Relaxed surfaces of SiC (R-3m)

Miller indices refer to the conventional cell with roughly a = 3.1 Å, c = 75.9 Å. A slab's termination, or an adsorbate's site, needn't be the most stable one. Unless it was free, the lattice is the bulk crystal's, which may come from another functional.

A (0001) slab (10 C and 10 Si atoms), relaxed in r2SCAN:
20
Lattice="3.0825 0 0 -1.5413 2.6696 0 0 0 36.7724" pbc="T T F"
Si 0 0 6.95
C 0 1.78 7.475
Si 0 1.78 9.389
C 1.541 0.89 10.007
Si 1.541 0.89 11.901
C 0 0 12.527
Si 0 0 14.415
C 0 1.78 15.042
Si 0 1.78 16.927
C 1.541 0.89 17.573
C 1.541 0.89 19.2
Si 0 0 19.846
C 0 0 21.731
Si 0 1.78 22.357
C 0 1.78 24.245
Si 1.541 0.89 24.871
C 1.541 0.89 26.765
Si 0 0 27.384
C 0 0 29.298
Si 0 1.78 29.822

A (1 0 -1 40) slab (70 C and 70 Si atoms), relaxed in r2SCAN:
140
Lattice="3.0825 0 0 0 43.7476 0 0 0 23.4236" pbc="T T F"
C 0 4.155 6.872
C 0 35.093 6.932
Si 1.541 29.564 6.966
C 0 39.363 6.99
C 0 43.614 6.958
Si 1.541 3.336 7.122
C 0 30.453 7.109
Si 1.541 34.25 7.14
C 1.541 11.969 7.197
C 1.541 24.792 7.236
Si 1.541 38.525 7.22
Si 1.541 42.784 7.207
Si 0 8.524 7.279
C 1.541 16.236 7.268
C 1.541 20.48 7.288
Si 0 12.797 7.45
Si 0 17.07 7.52
Si 0 21.318 7.515
Si 0 25.622 7.469
C 1.541 7.624 7.569
Si 0 5.293 8.322
Si 0 31.793 8.34
C 1.541 32.859 8.349
Si 0 0.995 8.429
C 1.541 6.369 8.358
Si 0 36.157 8.443
C 1.541 2.049 8.458
C 1.541 37.208 8.511
Si 0 40.445 8.493
C 1.541 41.493 8.531
Si 1.541 10.832 8.646
C 0 9.77 8.708
Si 1.541 23.7 8.741
C 0 26.978 8.725
Si 1.541 28.027 8.706
C 0 14.078 8.775
Si 1.541 15.133 8.752
C 0 18.352 8.843
Si 1.541 19.403 8.798
C 0 22.647 8.795
Si 1.541 7.578 9.908
C 0 8.699 9.911
Si 1.541 3.207 9.986
C 0 4.292 9.957
Si 1.541 33.932 9.97
C 0 35.027 10.001
C 0 43.691 10.046
Si 1.541 38.296 10.088
C 0 39.373 10.098
Si 1.541 42.613 10.079
C 1.541 29.223 10.196
Si 0 30.338 10.241
C 1.541 11.841 10.283
Si 0 12.943 10.307
C 1.541 24.805 10.306
Si 0 25.881 10.311
C 1.541 16.166 10.373
Si 0 17.244 10.406
C 1.541 20.471 10.385
Si 0 21.551 10.385
C 1.541 2.134 11.538
Si 0 5.402 11.473
C 1.541 6.496 11.471
Si 0 9.733 11.529
C 1.541 10.829 11.535
Si 0 1.056 11.553
Si 0 36.084 11.571
C 1.541 37.175 11.594
Si 0 40.434 11.648
C 1.541 41.52 11.635
C 0 27.041 11.789
Si 1.541 28.128 11.775
C 0 31.386 11.829
C 0 13.985 11.889
Si 1.541 15.081 11.895
C 0 22.68 11.886
Si 1.541 23.758 11.871
Si 1.541 32.477 11.853
C 0 18.318 11.953
Si 1.541 19.413 11.951
Si 1.541 3.263 13.039
C 0 4.343 13.039
Si 1.541 7.57 13.017
C 0 0.009 13.117
C 0 8.648 13.051
Si 1.541 11.871 13.117
C 0 12.973 13.141
Si 1.541 42.681 13.112
Si 1.541 38.224 13.183
C 0 39.338 13.228
Si 0 25.948 13.344
C 1.541 29.188 13.325
Si 0 30.266 13.336
Si 0 21.607 13.438
C 1.541 24.871 13.377
C 1.541 33.534 13.422
C 1.541 16.115 13.513
Si 0 17.236 13.516
C 1.541 20.522 13.466
Si 0 34.63 13.453
C 1.541 2.167 14.629
Si 0 5.411 14.625
C 1.541 6.462 14.581
C 1.541 10.736 14.649
Si 0 1.114 14.682
Si 0 9.681 14.671
C 1.541 15.044 14.716
Si 0 40.534 14.717
C 1.541 41.583 14.699
Si 0 13.982 14.778
C 0 27.068 14.893
Si 1.541 28.117 14.93
C 0 31.353 14.913
C 0 22.765 14.966
Si 1.541 23.819 14.994
Si 1.541 32.405 14.981
C 0 18.445 15.066
Si 1.541 19.521 15.102
C 0 35.703 15.075
Si 1.541 36.769 15.083
Si 1.541 3.496 15.908
Si 1.541 7.744 15.904
C 0 17.19 15.855
Si 1.541 12.017 15.974
Si 1.541 42.94 15.955
C 0 4.334 16.136
Si 1.541 16.29 16.145
C 0 0.022 16.187
C 0 8.578 16.156
C 0 12.845 16.226
Si 0 25.777 16.216
Si 0 30.036 16.204
Si 0 21.478 16.301
Si 0 34.312 16.284
C 1.541 38.108 16.314
C 1.541 29.199 16.434
C 1.541 24.948 16.466
C 1.541 33.469 16.492
Si 0 38.998 16.457
C 1.541 20.659 16.552

A (11-20) slab (70 C and 70 Si atoms), relaxed in r2SCAN:
140
Lattice="5.3391 0 0 1.7797 25.4345 0 0 0 22.9676" pbc="T T F"
C 1.75 1.864 6.829
C 5.369 23.571 6.829
C 3.542 4.372 6.861
C 5.329 6.875 6.872
C 1.762 9.405 6.894
C 5.357 16.03 6.894
C 1.789 18.56 6.872
C 3.577 21.063 6.861
C 3.452 12.019 7.002
C 3.667 13.415 7.002
Si 0.171 1.14 7.105
Si 1.962 3.608 7.101
Si 3.746 6.113 7.103
Si 5.53 8.614 7.111
Si 1.87 11.16 7.098
Si 5.249 14.275 7.098
Si 1.589 16.82 7.111
Si 3.373 19.322 7.103
Si 5.157 21.827 7.101
Si 6.948 24.294 7.105
Si 2.644 1.193 8.322
Si 4.443 3.739 8.344
Si 0.9 6.232 8.348
Si 6.219 19.202 8.348
Si 2.676 21.696 8.344
Si 4.475 24.242 8.322
C 4.406 1.859 8.385
C 0.876 4.356 8.394
C 2.662 6.876 8.392
Si 2.677 8.748 8.354
C 4.441 9.383 8.398
Si 4.442 11.242 8.369
C 0.84 11.932 8.417
C 6.279 13.503 8.417
Si 2.676 14.192 8.369
C 2.678 16.052 8.398
Si 4.442 16.686 8.354
C 4.457 18.559 8.392
C 6.242 21.078 8.394
C 2.713 23.576 8.385
Si 5.34 1.192 9.945
C 1.784 1.818 9.93
C 3.571 4.339 9.94
C 5.358 6.849 9.942
C 1.795 9.366 9.945
C 3.541 11.919 9.937
C 3.578 13.515 9.937
C 5.324 16.068 9.945
C 1.76 18.585 9.942
C 3.548 21.096 9.94
C 5.335 23.616 9.93
Si 1.779 24.242 9.945
Si 1.792 3.709 9.953
Si 3.577 6.224 9.954
Si 5.357 8.731 9.957
Si 1.771 11.241 9.957
Si 5.348 14.194 9.957
Si 1.762 16.704 9.957
Si 3.542 19.21 9.954
Si 5.327 21.726 9.953
Si 2.66 1.187 11.484
C 4.441 1.833 11.484
Si 4.449 3.721 11.484
C 0.893 4.341 11.484
Si 0.896 6.228 11.484
C 2.676 6.861 11.484
Si 2.674 8.743 11.484
C 4.452 9.377 11.484
Si 4.439 11.257 11.484
C 0.872 11.911 11.484
C 6.247 13.524 11.484
Si 2.68 14.178 11.484
C 2.667 16.057 11.484
Si 4.445 16.692 11.484
C 4.443 18.574 11.484
Si 6.223 19.207 11.484
C 6.226 21.093 11.484
Si 2.67 21.714 11.484
C 2.678 23.602 11.484
Si 4.459 24.247 11.484
Si 5.34 1.192 13.023
C 1.784 1.818 13.038
Si 1.792 3.709 13.015
C 3.571 4.339 13.027
Si 3.577 6.224 13.014
C 5.358 6.849 13.026
Si 5.357 8.731 13.01
C 1.795 9.366 13.023
Si 1.771 11.241 13.011
C 3.541 11.919 13.03
C 3.578 13.515 13.03
Si 5.348 14.194 13.011
C 5.324 16.068 13.023
Si 1.762 16.704 13.01
C 1.76 18.585 13.026
Si 3.542 19.21 13.014
C 3.548 21.096 13.027
Si 5.327 21.726 13.015
C 5.335 23.616 13.038
Si 1.779 24.242 13.023
Si 2.644 1.193 14.645
C 4.406 1.859 14.583
Si 4.443 3.739 14.623
C 0.876 4.356 14.574
Si 0.9 6.232 14.619
C 2.662 6.876 14.576
Si 2.677 8.748 14.614
C 4.441 9.383 14.569
Si 4.442 11.242 14.598
C 0.84 11.932 14.551
C 6.279 13.503 14.551
Si 2.676 14.192 14.598
C 2.678 16.052 14.569
Si 4.442 16.686 14.614
C 4.457 18.559 14.576
Si 6.219 19.202 14.619
C 6.242 21.078 14.574
Si 2.676 21.696 14.623
C 2.713 23.576 14.583
Si 4.475 24.242 14.645
Si 0.171 1.14 15.863
Si 1.962 3.608 15.866
Si 3.746 6.113 15.864
Si 5.53 8.614 15.857
Si 1.87 11.16 15.869
Si 5.249 14.275 15.869
Si 1.589 16.82 15.857
Si 3.373 19.322 15.864
Si 5.157 21.827 15.866
Si 6.948 24.294 15.863
C 3.452 12.019 15.966
C 3.667 13.415 15.966
C 1.75 1.864 16.139
C 3.542 4.372 16.106
C 5.329 6.875 16.095
C 1.762 9.405 16.074
C 5.357 16.03 16.074
C 1.789 18.56 16.095
C 3.577 21.063 16.106
C 5.369 23.571 16.139

A (11-23) slab (70 C and 70 Si atoms), relaxed in r2SCAN:
140
Lattice="5.3391 0 0 -0.8899 25.4811 0 0 0 24.3907" pbc="T T F"
C 2.664 15.757 7.05
C 1.103 12.849 7.231
Si 2.475 13.973 7.202
C 4.457 18.313 7.212
Si 4.242 16.546 7.315
C 0.904 20.853 7.343
Si 0.695 19.093 7.476
C 2.699 23.381 7.456
Si 2.484 21.617 7.621
C 1.744 1.673 7.663
C 3.526 4.204 7.83
Si 4.274 24.104 7.771
Si 0.17 0.919 7.898
Si 1.952 3.41 8.017
C -0.03 6.727 7.964
Si 3.728 5.944 8.145
C 1.673 9.394 8.084
Si 1.695 11.266 8.185
Si 0.169 8.477 8.262
C 3.662 13.206 8.435
Si 0.092 13.806 8.449
C 0.026 15.706 8.53
Si 1.772 16.39 8.542
C 3.433 11.809 8.58
C 1.793 18.263 8.711
Si 3.553 18.913 8.709
C 3.576 20.794 8.863
Si 0.007 21.423 8.854
C 0.044 23.307 9
Si 1.804 23.985 8.978
Si 2.641 0.908 9.108
C 4.399 1.581 9.204
Si 4.432 3.472 9.261
C 0.862 4.094 9.341
Si 0.877 5.982 9.386
C 2.625 6.661 9.447
Si 2.614 8.568 9.482
C 4.408 9.118 9.625
Si 4.485 10.954 9.796
C 0.881 11.67 9.893
C 0.899 13.222 10.05
Si 2.65 13.884 10.073
C 2.664 15.734 10.125
Si 4.454 16.331 10.154
C 4.447 18.218 10.263
Si 0.888 18.844 10.319
C 0.889 20.735 10.413
Si 2.667 21.367 10.462
C 2.67 23.265 10.545
Si 4.451 23.896 10.597
Si -0.003 0.82 10.726
C 1.777 1.456 10.744
Si 1.777 3.353 10.867
C 3.553 3.991 10.883
Si 3.549 5.888 10.988
C -0.001 6.488 11.022
Si -0.006 8.36 11.141
C 1.772 9.004 11.17
Si 1.783 10.861 11.307
C 3.549 11.537 11.369
C 3.575 13.111 11.497
Si -0.004 13.784 11.569
C 0.009 15.646 11.674
Si 1.794 16.263 11.721
C 1.794 18.137 11.821
Si 3.577 18.758 11.852
C 3.572 20.648 11.955
Si 0.017 21.266 11.995
C 0.017 23.163 12.097
Si 1.795 23.817 12.131
Si 2.655 0.731 12.26
C 4.433 1.386 12.294
Si 4.433 3.283 12.396
C 0.877 3.901 12.435
Si 0.872 5.79 12.539
C 2.656 6.412 12.569
Si 2.655 8.286 12.67
C 4.441 8.903 12.717
Si 4.453 10.765 12.821
C 0.874 11.437 12.894
C 0.9 13.012 13.022
Si 2.666 13.687 13.084
C 2.677 15.545 13.22
Si 4.455 16.188 13.249
C 4.45 18.061 13.368
Si 0.901 18.661 13.403
C 0.897 20.558 13.507
Si 2.673 21.195 13.524
C 2.672 23.093 13.646
Si 4.452 23.729 13.664
Si -0.002 0.653 13.793
C 1.78 1.284 13.846
Si 1.782 3.182 13.929
C 3.561 3.814 13.978
Si 3.561 5.705 14.072
C 0.002 6.331 14.128
Si -0.005 8.218 14.236
C 1.785 8.815 14.265
Si 1.799 10.664 14.318
C 3.55 11.327 14.34
C 3.569 12.879 14.497
Si -0.036 13.595 14.595
C 0.041 15.43 14.766
Si 1.835 15.981 14.908
C 1.824 17.888 14.944
Si 3.572 18.566 15.004
C 3.588 20.455 15.05
Si 0.017 21.077 15.13
C 0.05 22.967 15.187
Si 1.808 23.64 15.282
Si 2.645 0.564 15.413
C 4.405 1.242 15.39
Si 4.442 3.126 15.537
C 0.873 3.755 15.528
Si 0.896 5.636 15.682
C 2.657 6.286 15.68
Si 2.677 8.159 15.849
C 1.017 12.739 15.81
C 4.423 8.843 15.861
Si 4.358 10.743 15.942
C 0.787 11.343 15.955
Si 4.28 16.072 16.129
Si 2.754 13.283 16.206
Si 0.721 18.605 16.246
C 2.777 15.155 16.306
C 4.479 17.822 16.427
Si 2.498 21.138 16.373
Si 4.28 23.63 16.492
Si 0.175 0.445 16.619
C 0.923 20.345 16.56
C 2.705 22.876 16.728
Si 1.966 2.932 16.769
C 1.75 1.168 16.935
Si 3.754 5.456 16.915
C 3.545 3.696 17.048
Si 0.208 8.003 17.076
C -0.007 6.235 17.178
Si 1.974 10.575 17.189
C 3.347 11.7 17.16
C 1.785 8.792 17.341
